Relaxed structures: Cmcm ScGe2(010) on I4/mmm Sr3Ti2O7(001)

5 cells of ScGe2(010) on 5 of Sr3Ti2O7(001), with [20-1] along [2-10]; the film is strained by +3.1% and +0.7% in the plane and −1.5% along its normal. The learned potential PET-MAD placed the film on the substrate, for up to three pairs of terminations. DFT then relaxed up to 6 Å on each side of the interface, with the rest of the substrate held and the rest of the film rigid, and the same atoms of each slab alone.

The interface (40 Ge, 70 O, 20 Sc, 30 Sr and 20 Ti atoms), relaxed in r2SCAN+rVV10:
180
Lattice="3.896 7.7921 0 -7.7921 3.896 0 0 0 46.08" pbc="T T F"
O -3.9 3.893 6.644
O -0.004 3.893 6.644
O -3.9 7.789 6.644
O -0.004 7.789 6.644
O 3.892 7.789 6.644
Sr -1.94 1.952 6.844
Sr -5.836 5.848 6.844
Sr -1.94 5.848 6.844
Sr 1.956 5.848 6.844
Sr -1.94 9.744 6.844
O -0.001 1.946 8.593
Ti -7.787 3.898 8.553
O -5.845 3.894 8.592
Ti -3.891 3.898 8.553
O -1.949 3.894 8.592
Ti 0.005 3.898 8.553
O 1.947 3.894 8.592
O -3.897 5.842 8.593
O -0.001 5.842 8.593
Ti -3.891 7.794 8.553
O -1.949 7.79 8.592
Ti 0.005 7.794 8.553
O 1.947 7.79 8.592
O -3.897 9.738 8.593
O -0.001 9.738 8.593
Sr -1.943 1.949 10.575
O -3.898 3.894 10.56
O -0.002 3.894 10.56
Sr -5.839 5.845 10.575
Sr -1.943 5.845 10.575
Sr 1.953 5.845 10.575
O -3.898 7.79 10.56
O -0.002 7.79 10.56
O 3.894 7.79 10.56
Sr -1.943 9.741 10.575
Ti 0 0 12.53
O -3.896 1.948 12.5
O 0 1.948 12.5
O -5.844 3.896 12.5
Ti -3.896 3.896 12.53
O -1.948 3.896 12.5
Ti 0 3.896 12.53
O 1.948 3.896 12.5
O -3.896 5.844 12.5
O 0 5.844 12.5
Ti -3.896 7.792 12.53
O -1.948 7.792 12.5
Ti 0 7.792 12.53
O 1.948 7.792 12.5
O -3.896 9.74 12.5
Sr -1.948 1.948 14.298
Sr -5.844 5.844 14.298
Sr -1.948 5.844 14.298
Sr 1.948 5.844 14.298
Sr -1.948 9.74 14.298
O 0 0 14.486
O -3.896 3.896 14.486
O 0 3.896 14.486
O -3.896 7.792 14.486
O 0 7.792 14.486
O -1.948 1.948 16.773
O -5.844 5.844 16.773
O -1.948 5.844 16.773
O 1.948 5.844 16.773
O -1.948 9.74 16.773
Sr 0 0 16.962
Sr -3.896 3.896 16.962
Sr 0 3.896 16.962
Sr -3.896 7.792 16.962
Sr 0 7.792 16.962
Ti -1.948 1.948 18.73
Ti -5.844 5.844 18.73
Ti -1.948 5.844 18.73
Ti 1.948 5.844 18.73
Ti -1.948 9.74 18.73
O -3.896 1.948 18.759
O 0 1.948 18.759
O -5.844 3.896 18.759
O -1.948 3.896 18.759
O 1.948 3.896 18.759
O -3.896 5.844 18.759
O 0 5.844 18.759
O -1.948 7.792 18.759
O 1.948 7.792 18.759
O -3.896 9.74 18.759
O -1.948 1.948 20.636
Sr -0.024 0.018 20.668
Sr -3.872 3.878 20.669
Sr -0.021 3.878 20.671
Sr -3.896 7.792 20.694
Sr 0.021 7.81 20.671
O 1.988 5.751 20.784
O -5.751 5.882 20.783
O -1.987 5.938 20.784
O -2.041 9.701 20.783
O 0.021 1.966 22.539
O -1.966 3.918 22.543
O 1.967 7.77 22.543
O -0.02 9.722 22.538
Ti -1.948 1.948 22.62
O -5.843 3.895 22.732
Ti -5.864 5.834 22.654
Ti -1.935 5.826 22.664
O 0.001 5.844 22.725
Ti 1.936 5.862 22.664
Ti -1.927 9.749 22.654
O -3.905 5.873 22.9
O -5.821 7.796 22.905
O -1.97 7.788 22.907
O -3.886 9.711 22.902
O -1.947 1.948 24.428
Sr -0.01 3.806 24.399
Sr -3.812 3.89 24.384
Sr 3.814 7.799 24.384
Sr 0.011 7.879 24.4
Sr -3.898 7.792 24.506
O -1.843 5.439 24.924
O -6.281 5.737 24.95
O 1.847 6.248 24.923
O -1.503 9.847 24.953
Sc -1.676 4.975 26.885
Sc -6.767 5.551 26.904
Sc 1.685 6.713 26.885
Sc -1.014 10.032 26.906
Ge -1.941 1.947 27.281
Ge -4.265 5.037 27.624
Ge -3.516 10.547 27.623
Ge 1.117 4.23 27.681
Ge -1.101 7.455 27.682
Sc -3.888 7.793 27.75
Ge -0.788 0.483 29.156
Ge -3.098 3.412 29.156
Ge 0.005 5.843 29.334
Ge -5.504 6.623 29.639
Ge -2.279 8.96 29.646
Sc -0.438 3.125 29.962
Sc -5.839 3.896 29.956
Sc 2.698 5.565 30.02
Sc -2.687 6.123 30.02
Sc 0.449 8.562 29.963
Ge -1.935 1.946 32.141
Ge 1.182 4.283 32.141
Ge -4.273 5.062 32.141
Ge -1.156 7.4 32.141
Ge -3.493 10.517 32.141
Ge -1.557 4.671 32.169
Ge -7.011 5.45 32.169
Ge 1.56 7.008 32.169
Ge -3.894 7.788 32.169
Ge -0.778 10.125 32.169
Sc -0.777 0.389 34.339
Sc -3.114 3.506 34.339
Sc 0.003 5.844 34.339
Sc -5.452 6.623 34.339
Sc -2.335 8.96 34.339
Ge -0.387 3.115 35.001
Ge -5.841 3.894 35.001
Ge -2.724 6.232 35.001
Ge 0.393 8.57 35.001
Ge -5.062 9.349 35.001
Ge -4.67 2.34 36.738
Ge -1.553 4.678 36.738
Ge -7.008 5.457 36.738
Ge 1.564 7.015 36.738
Ge -3.891 7.795 36.738
Sc -1.944 1.95 37.233
Sc 1.173 4.288 37.233
Sc -4.282 5.067 37.233
Sc -1.165 7.405 37.233
Sc -3.502 10.522 37.233
Ge -0.782 0.397 39.467
Ge -0.379 3.112 39.463
Ge -3.12 3.514 39.467
Ge -5.833 3.891 39.463
Ge -0.003 5.851 39.467
Ge -2.716 6.229 39.463
Ge -5.458 6.63 39.467
Ge 0.401 8.567 39.463
Ge -2.341 8.968 39.467
Ge -5.054 9.346 39.463

The strained slab of Cmcm ScGe2(010) alone (40 Ge and 20 Sc atoms), relaxed in r2SCAN+rVV10:
60
Lattice="3.896 7.7921 0 -7.7921 3.896 0 0 0 25.6" pbc="T T F"
Sc -4.664 2.336 6.744
Sc -1.547 4.674 6.744
Sc -7.002 5.453 6.744
Sc 1.57 7.011 6.744
Sc -3.885 7.79 6.744
Ge -1.936 1.946 6.995
Ge 1.181 4.284 6.995
Ge -4.274 5.063 6.995
Ge -1.157 7.401 6.994
Ge -3.495 10.517 6.995
Ge -0.768 0.388 8.857
Ge -3.106 3.505 8.857
Ge 0.011 5.843 8.857
Ge -5.443 6.622 8.857
Ge -2.326 8.96 8.857
Sc -0.378 3.116 9.425
Sc -5.833 3.895 9.425
Sc -2.716 6.233 9.424
Sc 0.401 8.57 9.424
Sc -5.053 9.349 9.424
Ge -1.929 1.944 11.571
Ge 1.188 4.282 11.571
Ge -1.55 4.67 11.598
Ge -4.266 5.061 11.571
Ge -7.005 5.449 11.598
Ge 1.566 7.007 11.598
Ge -1.149 7.399 11.571
Ge -3.888 7.786 11.598
Ge -0.771 10.124 11.598
Ge -3.487 10.515 11.571
Sc -0.77 0.388 13.768
Sc -3.108 3.505 13.768
Sc 0.009 5.842 13.768
Sc -5.446 6.622 13.768
Sc -2.329 8.959 13.768
Ge -0.38 3.114 14.43
Ge -5.835 3.893 14.43
Ge -2.718 6.231 14.43
Ge 0.399 8.568 14.43
Ge -5.056 9.347 14.43
Ge -4.664 2.339 16.168
Ge -1.547 4.676 16.168
Ge -7.001 5.455 16.168
Ge 1.57 7.014 16.168
Ge -3.884 7.793 16.168
Sc -1.938 1.949 16.663
Sc 1.179 4.287 16.663
Sc -4.275 5.066 16.663
Sc -1.159 7.403 16.663
Sc -3.496 10.52 16.663
Ge -0.776 0.395 18.896
Ge -0.372 3.111 18.892
Ge -3.114 3.512 18.896
Ge -5.827 3.89 18.892
Ge 0.003 5.85 18.896
Ge -2.71 6.228 18.892
Ge -5.452 6.629 18.896
Ge 0.407 8.565 18.892
Ge -2.335 8.967 18.896
Ge -5.047 9.344 18.892

The interface (40 Ge, 70 O, 20 Sc, 30 Sr and 20 Ti atoms), relaxed in r2SCAN+rVV10:
180
Lattice="3.896 7.7921 0 -7.7921 3.896 0 0 0 48" pbc="T T F"
O -3.9 3.893 7.407
O -0.004 3.893 7.407
O -3.9 7.789 7.407
O -0.004 7.789 7.407
O 3.892 7.789 7.407
Sr -1.94 1.952 7.608
Sr -5.836 5.848 7.608
Sr -1.94 5.848 7.608
Sr 1.956 5.848 7.608
Sr -1.94 9.744 7.608
Ti -7.787 3.898 9.316
Ti -3.891 3.898 9.316
Ti 0.005 3.898 9.316
Ti -3.891 7.794 9.316
Ti 0.005 7.794 9.316
O -0.001 1.946 9.356
O -5.845 3.894 9.356
O -1.949 3.894 9.356
O 1.947 3.894 9.356
O -3.897 5.842 9.356
O -0.001 5.842 9.356
O -1.949 7.79 9.356
O 1.947 7.79 9.356
O -3.897 9.738 9.356
O -0.001 9.738 9.356
Sr -1.943 1.949 11.339
O -3.898 3.894 11.324
O -0.002 3.894 11.324
Sr -5.839 5.845 11.339
Sr -1.943 5.845 11.339
Sr 1.953 5.845 11.339
O -3.898 7.79 11.324
O -0.002 7.79 11.324
O 3.894 7.79 11.324
Sr -1.943 9.741 11.339
Ti 0 0 13.293
O -3.896 1.948 13.264
O 0 1.948 13.264
O -5.844 3.896 13.264
Ti -3.896 3.896 13.293
O -1.948 3.896 13.264
Ti 0 3.896 13.293
O 1.948 3.896 13.264
O -3.896 5.844 13.264
O 0 5.844 13.264
Ti -3.896 7.792 13.293
O -1.948 7.792 13.264
Ti 0 7.792 13.293
O 1.948 7.792 13.264
O -3.896 9.74 13.264
Sr -1.948 1.948 15.061
Sr -5.844 5.844 15.061
Sr -1.948 5.844 15.061
Sr 1.948 5.844 15.061
Sr -1.948 9.74 15.061
O 0 0 15.25
O -3.896 3.896 15.25
O 0 3.896 15.25
O -3.896 7.792 15.25
O 0 7.792 15.25
O -1.948 1.948 17.536
O -5.844 5.844 17.536
O -1.948 5.844 17.536
O 1.948 5.844 17.536
O -1.948 9.74 17.536
Sr 0 0 17.725
Sr -3.896 3.896 17.725
Sr 0 3.896 17.725
Sr -3.896 7.792 17.725
Sr 0 7.792 17.725
O -3.896 1.948 19.523
Ti -1.948 1.948 19.493
O 0 1.948 19.523
O -5.844 3.896 19.523
O -1.948 3.896 19.523
O 1.948 3.896 19.523
Ti -5.844 5.844 19.493
O -3.896 5.844 19.523
Ti -1.948 5.844 19.493
O 0 5.844 19.523
Ti 1.948 5.844 19.493
O -1.948 7.792 19.523
O 1.948 7.792 19.523
O -3.896 9.74 19.523
Ti -1.948 9.74 19.493
O -1.932 1.887 21.458
Sr -0.057 3.84 21.473
Sr -3.896 3.896 21.494
Sr -7.735 3.952 21.473
O 1.948 5.844 21.511
O -5.86 5.905 21.458
O -1.89 5.861 21.458
Sr -3.842 7.735 21.474
Sr -0.054 7.85 21.474
O -2.006 9.723 21.458
Ti 1.948 5.844 23.305
O 0 1.948 23.437
O -5.855 3.901 23.374
O -1.937 3.891 23.374
O -3.893 5.859 23.378
O -1.948 7.792 23.443
O -0.003 9.725 23.378
Ti -1.952 1.952 23.507
Ti -5.84 5.841 23.507
Ti -1.952 5.841 23.503
Ti -1.944 9.744 23.503
O 1.942 3.948 23.593
O 0.051 5.851 23.588
O 1.954 7.74 23.594
O -3.947 9.732 23.588
O -1.984 2.017 25.349
Sr -7.744 3.916 25.3
Sr -3.896 3.896 25.294
Sr -0.047 3.878 25.3
O -5.807 5.775 25.349
O -2.014 5.799 25.343
Sr -3.877 7.747 25.312
Sr -0.019 7.838 25.311
O -1.881 9.785 25.343
O 1.947 5.84 26.125
Ge 1.95 5.842 27.907
Ge -0.928 6.05 28.447
Ge -2.974 9.521 28.447
Ge -1.431 0.891 28.492
Ge 1.426 2.996 28.494
Ge -3.389 6.413 28.477
Ge -0.51 9.163 28.474
Ge -1.146 3.424 28.61
Ge -3.9 3.892 28.643
Ge -6.652 4.358 28.611
Sc 0.776 7.396 30.346
Sc -4.677 8.175 30.349
Sc -5.477 2.766 30.729
Sc -2.322 5.013 30.731
Sc -0.003 1.942 30.771
Ge 0.418 4.679 31.236
Ge 3.473 6.996 31.237
Ge -1.95 7.785 31.203
Ge -2.746 2.298 31.27
Ge -5.052 5.481 31.271
Ge 1.555 3.11 32.948
Ge -3.899 3.889 32.948
Ge -0.783 6.227 32.948
Ge 2.334 8.565 32.948
Ge -3.12 9.344 32.948
Sc -1.172 3.501 33.611
Sc -6.626 4.28 33.611
Sc 1.945 5.838 33.611
Sc -3.509 6.618 33.611
Sc -0.392 8.955 33.611
Ge -0.006 1.936 35.809
Ge -2.722 2.328 35.781
Ge 0.395 4.665 35.781
Ge -2.344 5.053 35.809
Ge -5.06 5.445 35.781
Ge 0.773 7.391 35.809
Ge -1.943 7.782 35.781
Ge -4.681 8.17 35.809
Ge -1.565 10.508 35.809
Ge -4.28 10.899 35.781
Sc 1.55 3.107 37.947
Sc -3.904 3.886 37.947
Sc -0.787 6.224 37.947
Sc 2.33 8.561 37.947
Sc -3.125 9.341 37.947
Ge -1.175 3.495 38.631
Ge -6.63 4.275 38.631
Ge 1.942 5.833 38.631
Ge -3.513 6.612 38.631
Ge -0.396 8.95 38.631
Ge -0.007 1.942 40.475
Ge -2.345 5.059 40.475
Ge 0.772 7.396 40.475
Ge -4.683 8.175 40.475
Ge -1.566 10.513 40.475
Sc -2.735 2.332 40.669
Sc 0.382 4.669 40.669
Sc -5.073 5.448 40.669
Sc 3.498 7.007 40.669
Sc -1.956 7.786 40.669

The strained slab of Cmcm ScGe2(010) alone (40 Ge and 20 Sc atoms), relaxed in r2SCAN+rVV10:
60
Lattice="3.896 7.7921 0 -7.7921 3.896 0 0 0 25.6" pbc="T T F"
Ge 1.553 3.105 6.699
Ge -3.898 3.887 6.707
Ge -0.786 6.221 6.7
Ge 2.335 8.562 6.701
Ge -3.114 9.346 6.698
Ge -1.169 3.494 6.77
Ge -6.627 4.274 6.771
Ge 1.944 5.834 6.764
Ge -3.505 6.606 6.765
Ge -0.397 8.953 6.767
Sc -0.002 1.936 8.88
Sc -2.339 5.052 8.881
Sc 0.776 7.392 8.874
Sc -4.676 8.17 8.871
Sc -1.56 10.509 8.882
Ge -2.729 2.325 9.445
Ge 0.389 4.664 9.444
Ge -5.066 5.444 9.444
Ge -1.95 7.78 9.443
Ge -4.288 10.897 9.444
Ge -3.899 3.885 11.173
Ge -0.782 6.222 11.173
Ge -6.236 7.002 11.173
Ge 2.335 8.56 11.173
Ge -3.12 9.339 11.173
Sc -1.171 3.496 11.836
Sc -6.626 4.275 11.836
Sc 1.946 5.834 11.836
Sc -3.509 6.613 11.836
Sc -0.392 8.95 11.836
Ge -0.006 1.932 14.034
Ge -2.721 2.323 14.006
Ge 0.395 4.661 14.006
Ge -2.343 5.049 14.034
Ge -5.059 5.44 14.006
Ge 0.773 7.386 14.034
Ge -1.942 7.778 14.006
Ge -4.681 8.165 14.034
Ge -1.564 10.503 14.034
Ge -4.28 10.894 14.006
Sc 1.551 3.102 16.172
Sc -3.904 3.881 16.172
Sc -0.787 6.219 16.172
Sc 2.33 8.557 16.172
Sc -3.124 9.336 16.172
Ge -1.175 3.491 16.856
Ge -6.629 4.27 16.856
Ge 1.942 5.828 16.856
Ge -3.512 6.607 16.856
Ge -0.395 8.945 16.856
Ge -0.007 1.937 18.699
Ge -2.345 5.054 18.699
Ge 0.772 7.391 18.699
Ge -4.682 8.171 18.699
Ge -1.565 10.508 18.699
Sc -2.735 2.327 18.894
Sc 0.382 4.665 18.894
Sc -5.072 5.444 18.894
Sc 3.499 7.002 18.894
Sc -1.955 7.781 18.894
